Relaxed structures from a DFT study of N on O's site in amorphous In-Ga-Zn oxide (In:Ga:Zn = 5:1:3)

They can include metastable forms and reference structures, such as a clean host or a free molecule. Learned potentials proposed many of the starting structures, and made any amorphous part.

A periodic cell (Ga8In40NO95Zn24, net moment 1 μB), relaxed in HSE06:
168
Lattice="13.0195 0 0 0 13.0195 0 0 0 13.0195" pbc="T T T"
O 10.835 10.562 0.014
In 1.22 1.203 0.207
In 12.799 6.37 0.221
O 0.608 8.426 0.189
O 7.024 8.041 0.305
Zn 6.792 12.453 0.254
O 11.115 7.449 0.4
In 9.031 7.457 0.431
In 2.795 8.628 0.392
O 5.299 0.747 0.518
O 9.57 2.42 0.533
O 12.223 0.608 0.597
In 3.749 12.235 0.631
In 7.925 3.906 0.713
In 5.59 6.605 0.717
O 5.757 4.416 0.803
Ga 6.179 9.609 0.803
In 11.607 2.888 0.866
O 2.57 10.641 0.891
O 0.619 2.846 1.335
In 11.852 9.254 1.346
O 4.731 8.69 1.45
Zn 9.302 10.857 1.503
Zn 9.388 0.685 1.575
In 1.914 4.508 1.561
O 2.438 0.545 1.803
O 7.222 10.831 1.774
O 9.595 9 1.94
O 3.255 2.983 2.25
O 0.262 5.802 2.164
Zn 12.323 12.681 2.329
Zn 4.477 1.253 2.362
O 12.934 10.822 2.496
O 10.387 12.188 2.453
O 8.858 6.346 2.596
O 2.224 8.403 2.567
O 11.058 3.734 2.687
O 7.913 3.981 2.734
Zn 1.901 10.4 2.695
In 4.79 4.334 2.842
O 5.682 6.339 2.814
O 3.105 5.699 2.858
O 4.716 12.332 2.953
O 8.407 0.685 3.19
Ga 1.856 1.969 3.221
Zn 0.727 7.441 3.281
In 4.085 7.772 3.334
O 11.993 8.461 3.334
O 5.594 2.423 3.421
Ga 9.609 4.629 3.39
O 0.264 0.927 3.539
In 10.024 7.781 3.61
In 6.221 11.104 3.646
Zn 7.307 6.016 3.713
In 12.518 4.702 3.891
In 7.6 2.29 3.999
O 1.268 3.628 4.006
O 5.4 9.302 4.245
Zn 9.392 12.274 4.199
O 10.763 5.872 4.317
Zn 3.307 12.441 4.413
In 12.334 10.344 4.473
O 2.418 10.829 4.455
O 3.055 1.314 4.629
O 9.121 3.554 4.91
O 0.693 6.327 4.893
O 4.344 4.353 5.01
In 2.437 5.186 4.952
O 7.548 11.858 5.021
O 10.408 10.796 5.18
Ga 12.816 0.665 5.264
O 3.871 7.129 5.342
O 10.946 0.72 5.498
In 4.717 2.359 5.461
O 9.124 7.969 5.468
O 7.027 5.658 5.586
O 0.482 9.232 5.714
O 0.011 11.949 5.811
O 6.755 2.386 5.906
Zn 10.402 2.497 5.918
O 11.786 3.974 5.947
Zn 5.139 5.816 6.16
Zn 10.771 5.774 6.236
In 4.939 8.826 6.196
Zn 0.434 7.506 6.438
O 0.635 1.737 6.539
In 1.741 10.658 6.5
In 7.843 3.994 6.669
O 3.202 12.266 6.682
Zn 7.944 7.031 6.81
Ga 7.242 11.905 6.826
O 1.582 4.574 6.925
In 10.227 8.909 6.882
In 10.896 12.111 6.886
Ga 0.148 3.462 7.034
O 6.08 10.486 7.125
In 2.397 0.988 7.32
O 11.598 7.231 7.258
O 3.969 2.269 7.393
O 9.248 5.39 7.399
O 6.163 7.643 7.419
O 3.423 9.559 7.393
O 9.315 2.565 7.58
O 6.359 0.226 7.732
O 11.388 10.249 7.709
O 8.9 11.919 7.706
O 4.447 5.406 7.923
Zn 4.434 11.31 7.873
Zn 7.722 1.581 8.207
O 1.247 7.551 8.241
O 8.747 8.351 8.319
O 11.988 12.832 8.524
O 12.2 3.186 8.636
O 6.867 3.453 8.609
In 2.13 5.605 8.631
Zn 6.871 9.296 8.594
In 10.29 4.082 8.739
O 1.415 10.691 8.745
In 4.743 3.537 8.875
O 1.74 0.733 9.298
In 5.354 6.761 9.342
In 12.332 7.167 9.28
In 2.783 8.787 9.274
In 12.375 10.915 9.329
Zn 5.703 0.29 9.575
Ga 8.662 11.859 9.595
In 12.564 1.375 9.688
O 5.12 8.84 9.724
O 2.781 3.917 9.773
O 7.409 6.322 9.774
Ga 8.963 7.281 9.834
O 4.347 11.83 9.767
O 0.376 5.541 9.916
O 10.468 6.095 9.875
O 7.268 10.728 9.891
O 7.947 0.562 9.954
O 3.26 6.8 9.973
O 4.842 1.858 10.363
O 12.148 8.955 10.376
O 10.238 11.333 10.433
In 2.244 11.799 10.396
O 9.338 3.594 10.518
In 7.349 4.393 10.498
In 2.708 2.01 10.698
O 5.295 4.875 10.688
Zn 5.505 10.463 10.75
O 10.995 1.129 11.074
O 2.447 9.678 11.166
O 0.128 11.557 11.229
O 0.651 2.258 11.334
Zn 0.322 4.183 11.257
Zn 10.396 9.574 11.313
O 9.159 8.188 11.399
In 8.999 1.612 11.48
In 3.303 5.25 11.518
Zn 10.207 5.087 11.61
Zn 0.536 9.583 11.652
O 2.635 0.152 11.991
O 7.229 2.847 12.025
In 11.326 12.376 12.094
In 5.215 2.599 12.45
O 3.289 3.221 12.398
O 11.782 4.524 12.516
O 1.447 5.259 12.621
O 8.593 5.503 12.627
O 5.528 10.971 12.678
O 3.774 6.806 12.84
N 8.61 12.954 12.9

A periodic cell (Ga8In40NO95Zn24, charge -1), relaxed in r2SCAN:
168
Lattice="13.0195 0 0 0 13.0195 0 0 0 13.0195" pbc="T T T"
In 1.195 1.138 0.215
In 12.796 6.368 0.204
O 0.596 8.425 0.18
Zn 6.95 12.437 0.201
O 7.003 8.067 0.26
O 11.092 7.409 0.443
In 9.013 7.486 0.415
In 2.782 8.656 0.351
O 5.389 0.727 0.52
O 9.553 2.479 0.546
O 12.183 0.617 0.603
In 3.822 12.224 0.637
In 7.931 3.926 0.735
In 5.588 6.616 0.709
O 5.76 4.418 0.813
Ga 6.167 9.631 0.798
In 11.606 2.858 0.879
O 2.56 10.674 0.891
Zn 9.303 10.961 1.239
O 0.64 2.819 1.358
O 4.712 8.707 1.434
In 11.852 9.25 1.362
Zn 9.276 0.657 1.55
In 1.93 4.5 1.546
O 2.457 0.543 1.817
O 7.182 10.846 1.778
O 9.577 9.09 1.876
O 0.274 5.808 2.159
Zn 4.493 1.259 2.341
O 3.286 2.979 2.258
Zn 12.273 12.677 2.336
O 8.832 6.382 2.548
O 12.97 10.832 2.497
O 10.399 12.113 2.467
O 2.201 8.417 2.556
O 11.048 3.74 2.697
Zn 1.92 10.421 2.701
O 7.888 4.021 2.776
O 5.691 6.363 2.817
In 4.819 4.34 2.854
O 3.115 5.706 2.855
O 4.705 12.348 2.95
Ga 1.845 1.968 3.195
O 8.508 0.722 3.254
Zn 0.717 7.454 3.278
In 4.065 7.777 3.321
O 11.972 8.46 3.349
O 5.609 2.398 3.432
Ga 9.604 4.648 3.402
O 0.249 0.927 3.52
In 9.971 7.838 3.571
In 6.21 11.1 3.642
Zn 7.315 6.033 3.72
In 12.513 4.716 3.888
In 7.616 2.298 4.033
O 1.274 3.63 3.997
O 5.415 9.272 4.233
Zn 9.386 12.204 4.16
O 10.736 5.908 4.307
Zn 3.299 12.454 4.411
In 12.327 10.35 4.459
O 2.5 10.796 4.458
O 3.017 1.313 4.655
O 9.131 3.579 4.94
In 2.442 5.195 4.95
O 0.678 6.332 4.887
O 4.359 4.347 5.016
O 7.549 11.867 5.02
O 10.386 10.754 5.203
Ga 12.819 0.671 5.251
O 3.849 7.114 5.347
O 9.069 7.984 5.444
O 10.953 0.723 5.5
In 4.714 2.339 5.465
O 7.023 5.671 5.587
O 0.523 9.216 5.656
O 0.03 11.948 5.789
O 6.754 2.387 5.939
Zn 10.403 2.491 5.92
O 11.775 3.989 5.95
Zn 5.139 5.815 6.16
Zn 10.752 5.785 6.227
In 4.928 8.829 6.188
Zn 0.413 7.512 6.423
O 0.622 1.745 6.532
In 1.747 10.653 6.498
In 7.838 4.004 6.7
O 3.214 12.265 6.687
Zn 7.943 7.04 6.814
In 10.213 8.954 6.834
Ga 7.241 11.92 6.828
O 1.589 4.564 6.913
In 10.894 12.117 6.887
Ga 0.139 3.468 7.037
O 6.073 10.497 7.118
O 11.581 7.247 7.231
In 2.387 0.991 7.314
O 3.971 2.27 7.405
O 9.245 5.41 7.414
O 6.163 7.655 7.427
O 3.424 9.56 7.4
O 9.322 2.553 7.593
O 11.459 10.24 7.668
O 8.898 11.908 7.715
O 6.367 0.238 7.753
O 4.442 5.407 7.921
Zn 4.434 11.314 7.888
O 1.239 7.552 8.215
Zn 7.736 1.582 8.251
O 8.752 8.369 8.298
O 12.012 12.847 8.495
O 6.885 3.452 8.641
In 2.138 5.606 8.617
Zn 6.867 9.296 8.581
O 12.217 3.189 8.65
In 10.297 4.078 8.761
O 1.423 10.677 8.754
In 4.761 3.531 8.889
O 1.739 0.733 9.304
In 12.328 7.172 9.264
In 2.754 8.803 9.289
In 12.359 10.932 9.344
In 5.349 6.773 9.35
Zn 5.721 0.28 9.607
Ga 8.657 11.84 9.615
In 12.56 1.362 9.714
O 7.414 6.328 9.735
O 5.1 8.856 9.727
O 2.783 3.914 9.772
Ga 8.97 7.285 9.807
O 4.345 11.834 9.774
O 0.377 5.534 9.907
O 10.473 6.095 9.886
O 7.255 10.71 9.881
O 7.915 0.536 10.001
O 3.246 6.809 9.979
O 4.851 1.854 10.376
O 12.173 8.954 10.372
O 10.265 11.287 10.358
In 2.231 11.807 10.417
O 9.341 3.583 10.542
In 7.371 4.418 10.547
In 2.709 2.009 10.715
O 5.301 4.895 10.7
Zn 5.499 10.463 10.756
O 10.96 1.151 11.053
Zn 0.305 4.172 11.239
O 2.425 9.674 11.21
O 0.123 11.619 11.231
Zn 10.427 9.537 11.274
O 0.647 2.254 11.357
O 9.15 8.194 11.375
In 3.297 5.248 11.518
In 8.964 1.556 11.583
Zn 10.201 5.069 11.631
Zn 0.482 9.667 11.71
O 2.672 0.162 12.006
O 7.227 2.833 12.046
In 11.139 12.391 12.126
O 3.29 3.229 12.422
In 5.217 2.58 12.476
O 11.783 4.509 12.515
O 1.436 5.241 12.602
O 8.537 5.518 12.574
O 5.537 10.993 12.654
O 3.754 6.8 12.85
O 10.991 10.469 12.938
N 8.85 12.701 12.919

A periodic cell (Ga8In40NO95Zn24, charge -1), relaxed in HSE06:
168
Lattice="13.0195 0 0 0 13.0195 0 0 0 13.0195" pbc="T T T"
In 1.179 1.141 0.206
In 12.801 6.37 0.218
O 0.609 8.423 0.185
Zn 6.942 12.414 0.205
O 7.011 8.055 0.287
O 11.107 7.419 0.444
In 9.027 7.493 0.417
In 2.785 8.64 0.376
O 5.367 0.72 0.511
O 9.557 2.493 0.539
O 12.183 0.611 0.596
In 3.801 12.237 0.61
In 7.928 3.937 0.722
In 5.586 6.618 0.717
O 5.762 4.432 0.806
Ga 6.163 9.619 0.803
In 11.597 2.878 0.879
O 2.601 10.656 0.897
Zn 9.314 10.963 1.248
O 0.622 2.822 1.328
O 4.718 8.685 1.444
In 11.851 9.25 1.365
Zn 9.281 0.668 1.561
In 1.904 4.494 1.562
O 2.454 0.544 1.787
O 7.169 10.829 1.79
O 9.585 9.079 1.882
O 3.265 2.981 2.24
O 0.267 5.808 2.163
Zn 12.273 12.679 2.333
Zn 4.492 1.246 2.355
O 12.957 10.827 2.507
O 10.391 12.13 2.469
O 8.842 6.385 2.588
O 2.214 8.412 2.567
O 11.057 3.755 2.695
Zn 1.915 10.419 2.698
O 7.907 4.026 2.754
In 4.79 4.339 2.83
O 3.102 5.699 2.849
O 5.675 6.349 2.817
O 4.716 12.35 2.983
Ga 1.854 1.962 3.194
O 8.504 0.745 3.267
Zn 0.717 7.452 3.279
In 4.071 7.772 3.331
O 11.974 8.468 3.346
O 5.604 2.43 3.408
Ga 9.613 4.659 3.399
O 0.267 0.92 3.532
In 9.986 7.836 3.578
In 6.208 11.092 3.647
Zn 7.301 6.016 3.714
In 12.513 4.719 3.894
In 7.605 2.323 4.011
O 1.267 3.635 3.977
O 5.388 9.288 4.249
Zn 9.38 12.211 4.164
O 10.754 5.907 4.311
Zn 3.308 12.449 4.427
In 12.33 10.357 4.469
O 2.45 10.819 4.465
O 3.052 1.323 4.617
O 9.125 3.586 4.927
In 2.432 5.184 4.942
O 0.692 6.332 4.89
O 4.34 4.356 5
O 7.542 11.847 5.02
O 10.406 10.777 5.208
Ga 12.832 0.671 5.263
O 3.859 7.123 5.343
O 10.976 0.737 5.527
In 4.709 2.363 5.45
O 9.112 7.99 5.455
O 7.026 5.665 5.593
O 0.49 9.232 5.693
O 0.025 11.951 5.801
O 6.738 2.415 5.902
Zn 10.399 2.503 5.913
O 11.789 3.986 5.946
Zn 5.135 5.813 6.154
Zn 10.758 5.782 6.23
In 4.923 8.826 6.197
Zn 0.427 7.514 6.433
O 0.655 1.75 6.53
In 1.736 10.662 6.501
In 7.84 3.996 6.69
O 3.199 12.275 6.689
Zn 7.946 7.042 6.802
Ga 7.241 11.917 6.828
O 1.579 4.573 6.92
In 10.232 8.932 6.864
In 10.894 12.122 6.892
Ga 0.141 3.462 7.041
O 6.069 10.499 7.118
In 2.398 0.995 7.34
O 11.593 7.24 7.25
O 3.97 2.276 7.388
O 9.25 5.389 7.41
O 6.162 7.655 7.417
O 3.414 9.558 7.397
O 9.312 2.562 7.584
O 6.378 0.243 7.747
O 11.412 10.256 7.7
O 8.896 11.935 7.715
O 4.453 5.401 7.921
Zn 4.421 11.305 7.88
O 1.249 7.542 8.23
Zn 7.749 1.577 8.266
O 8.754 8.348 8.303
O 12.009 12.849 8.506
O 12.196 3.176 8.64
O 6.872 3.446 8.625
In 2.134 5.598 8.627
Zn 6.866 9.293 8.579
O 1.414 10.688 8.743
In 10.284 4.069 8.76
In 4.75 3.53 8.88
O 1.744 0.739 9.31
In 5.353 6.761 9.341
In 12.336 7.159 9.271
In 2.76 8.791 9.284
In 12.361 10.937 9.343
Zn 5.704 0.278 9.587
Ga 8.658 11.846 9.614
In 12.545 1.364 9.719
O 5.106 8.837 9.719
O 2.787 3.913 9.772
O 7.411 6.317 9.756
Ga 8.968 7.27 9.817
O 4.336 11.828 9.768
O 0.379 5.528 9.906
O 10.475 6.088 9.879
O 7.254 10.718 9.87
O 7.927 0.541 10.011
O 3.255 6.798 9.969
O 4.842 1.853 10.366
O 12.179 8.943 10.359
O 10.258 11.291 10.369
In 2.22 11.803 10.404
O 9.327 3.586 10.534
In 7.356 4.394 10.515
In 2.706 2.013 10.717
O 5.302 4.887 10.68
Zn 5.499 10.456 10.746
O 10.954 1.142 11.058
O 2.426 9.679 11.18
O 0.117 11.605 11.221
O 0.648 2.252 11.345
Zn 0.317 4.18 11.261
Zn 10.44 9.536 11.273
O 9.163 8.186 11.377
In 3.31 5.25 11.519
In 8.964 1.545 11.6
Zn 10.199 5.065 11.625
Zn 0.495 9.649 11.693
O 2.647 0.156 11.995
O 7.225 2.841 12.045
In 11.129 12.386 12.127
O 3.313 3.233 12.396
In 5.222 2.57 12.463
O 11.788 4.522 12.52
O 1.45 5.253 12.62
O 8.574 5.528 12.613
O 5.539 10.975 12.655
O 3.774 6.814 12.829
O 10.994 10.471 12.947
N 8.843 12.712 12.928
